Relaxed structures: Fm-3m HgF2(110) on C2/c ZrMo2O8(001)

2 cells of HgF2(110) on 1 of ZrMo2O8(001), with [1-12] along [1-10]; the film is strained by +3.6% and +0.2% in the plane and −2.1% along its normal. The learned potential PET-MAD placed the film on the substrate, for up to three pairs of terminations. DFT then relaxed up to 6 Å on each side of the interface, with the rest of the substrate held and the rest of the film rigid, and the same atoms of each slab alone.

The interface (48 F, 24 Hg, 12 Mo, 48 O and 6 Zr atoms), relaxed in r2SCAN+rVV10:
138
Lattice="6.9537 0 0 2.5202 6.481 0 0 0 56" pbc="T T F"
O 4.474 0.001 7.45
O 7.08 1.477 7.618
O 8.525 4.081 8.236
O 5.857 3.843 8.402
O 4.037 5.753 8.421
Mo 7.239 2.905 8.718
Zr 8.943 6.142 8.686
Mo 5.728 6.415 8.697
O 2.803 1.538 9.075
O 6.605 1.325 9.936
O 7.09 5.941 9.889
O 7.4 3.368 10.67
O 2.419 5.29 10.708
O 3.978 3.043 11.305
O 5.205 5.462 11.496
Mo 6.64 1.821 11.826
Mo 3.69 4.602 11.863
Zr 7.308 5.13 11.858
O 5.271 0.741 12.124
O 0.993 0.944 12.425
O 6.466 3.333 12.913
O 2.004 4.552 13.026
O 4.188 4.441 13.801
O 6.68 5.66 13.914
O 2.688 1.522 14.464
O 5.378 1.754 14.735
Mo 2.485 4.364 14.942
Mo 4.015 0.654 15.04
Zr 5.841 3.804 14.991
O 7.919 3.492 15.246
O 9.11 5.916 15.518
O 3.807 3.694 16.067
O 5.846 5.575 16.18
O 4.014 1.17 16.956
O 6.053 3.051 17.069
O 0.75 0.829 17.618
O 1.94 3.253 17.89
Zr 4.019 2.941 18.145
Mo 5.845 6.091 18.096
Mo 7.375 2.381 18.194
O 4.482 4.991 18.401
O 7.172 5.223 18.672
O 3.18 1.085 19.222
O 5.671 2.304 19.335
O 0.902 2.193 20.11
O 3.394 3.412 20.223
O 8.893 5.768 20.742
O 4.62 5.984 21.043
Zr 2.561 1.554 21.295
Mo 6.152 2.124 21.25
Mo 3.249 4.895 21.336
O 4.64 1.254 21.55
O 5.834 3.67 21.838
O 7.457 1.445 22.387
O 2.543 3.33 22.474
O 3.236 5.396 23.243
O 2.805 0.797 23.355
O 5.537 0.891 24.338
O 6.703 5.005 24.251
Zr 0.679 0.692 24.438
Mo 2.599 3.807 24.389
Mo 3.914 0.127 24.663
O 1.238 2.72 24.731
O 3.996 3.001 24.96
O 2.385 5.238 25.492
O 2.255 0.069 25.649
F 7.146 1.206 26.547
F 4.524 0.315 26.611
Hg 5.422 2.397 27.144
Hg 3.673 5.51 27.345
F 5.809 4.55 27.427
F 3.25 3.11 27.491
F 2.218 5.034 29.068
Hg 6.947 5.566 29.111
F 4.577 1.41 29.2
Hg 2.205 2.348 29.224
F 6.987 3.015 29.159
F 4.692 6.468 29.186
Hg 5.727 2.333 31.046
F 3.429 3.214 31.04
F 5.785 4.747 31.028
F 1.099 1.521 31.102
Hg 3.497 5.587 31.081
F 8.173 6.373 31.116
F 4.552 1.536 32.963
Hg 2.259 2.346 32.963
F 6.92 3.156 32.963
F 2.335 4.776 32.963
Hg 6.996 5.586 32.963
F 4.703 6.396 32.963
F 1.075 1.536 34.879
Hg 5.736 2.346 34.879
F 3.443 3.156 34.879
F 5.812 4.776 34.879
Hg 3.519 5.586 34.879
F 8.18 6.396 34.879
F 4.552 1.536 36.796
Hg 2.259 2.346 36.796
F 6.92 3.156 36.796
F 2.335 4.776 36.796
Hg 6.996 5.586 36.796
F 4.703 6.396 36.796
F 1.075 1.536 38.713
Hg 5.736 2.346 38.713
F 3.443 3.156 38.713
F 5.812 4.776 38.713
Hg 3.519 5.586 38.713
F 8.18 6.396 38.713
F 4.552 1.536 40.629
Hg 2.259 2.346 40.629
F 6.92 3.156 40.629
F 2.335 4.776 40.629
Hg 6.996 5.586 40.629
F 4.703 6.396 40.629
F 1.075 1.536 42.546
Hg 5.736 2.346 42.546
F 3.443 3.156 42.546
F 5.812 4.776 42.546
Hg 3.519 5.586 42.546
F 8.18 6.396 42.546
F 4.58 1.454 44.452
Hg 2.258 2.347 44.452
F 6.89 3.237 44.451
F 2.363 4.694 44.452
Hg 6.995 5.588 44.452
F 4.673 6.478 44.451
F 0.9 1.664 46.366
Hg 5.735 2.346 46.45
F 3.619 3.029 46.365
F 5.636 4.905 46.366
Hg 3.518 5.587 46.45
F 8.356 6.269 46.365
Hg 2.255 2.353 48.32
Hg 6.992 5.593 48.32
F 2.045 0.305 48.447
F 4.695 1.157 48.441
F 6.782 3.545 48.447
F 2.478 4.398 48.441

The strained slab of Fm-3m HgF2(110) alone (48 F and 24 Hg atoms), relaxed in r2SCAN+rVV10:
72
Lattice="6.9537 0 0 2.5202 6.481 0 0 0 34.56" pbc="T T F"
F 5.509 5.027 6.65
F 0.774 1.787 6.65
F 3.769 2.883 6.653
F 8.509 6.123 6.651
Hg 5.747 2.333 6.775
Hg 3.531 5.576 6.767
Hg 2.271 2.33 8.626
Hg 7.01 5.569 8.619
F 2.14 0.101 8.69
F 4.619 1.321 8.693
F 6.877 3.341 8.693
F 2.404 4.562 8.687
F 1.023 1.58 10.59
Hg 5.746 2.329 10.602
F 3.518 3.083 10.588
F 5.761 4.823 10.589
Hg 3.53 5.572 10.596
F 8.259 6.319 10.585
F 4.565 1.523 12.489
Hg 2.273 2.333 12.489
F 6.934 3.143 12.489
F 2.348 4.763 12.489
Hg 7.01 5.574 12.489
F 4.717 6.384 12.489
F 1.088 1.523 14.405
Hg 5.75 2.333 14.405
F 3.457 3.143 14.405
F 5.825 4.763 14.405
Hg 3.533 5.574 14.405
F 8.194 6.384 14.405
F 4.565 1.523 16.322
Hg 2.273 2.333 16.322
F 6.934 3.143 16.322
F 2.348 4.763 16.322
Hg 7.01 5.574 16.322
F 4.717 6.384 16.322
F 1.088 1.523 18.239
Hg 5.75 2.333 18.239
F 3.457 3.143 18.239
F 5.825 4.763 18.239
Hg 3.533 5.574 18.239
F 8.194 6.384 18.239
F 4.565 1.523 20.155
Hg 2.273 2.333 20.155
F 6.934 3.143 20.155
F 2.348 4.763 20.155
Hg 7.01 5.574 20.155
F 4.717 6.384 20.155
F 1.088 1.523 22.072
Hg 5.75 2.333 22.072
F 3.457 3.143 22.072
F 5.825 4.763 22.072
Hg 3.533 5.574 22.072
F 8.194 6.384 22.072
F 4.593 1.441 23.978
Hg 2.272 2.334 23.978
F 6.904 3.224 23.977
F 2.377 4.682 23.978
Hg 7.009 5.575 23.978
F 4.687 6.465 23.977
F 0.913 1.651 25.892
F 3.633 3.016 25.891
F 5.65 4.892 25.892
F 8.37 6.256 25.891
Hg 5.748 2.334 25.976
Hg 3.532 5.574 25.976
Hg 2.268 2.34 27.846
Hg 7.006 5.58 27.846
F 2.058 0.292 27.973
F 4.708 1.144 27.967
F 6.795 3.532 27.973
F 2.492 4.385 27.967
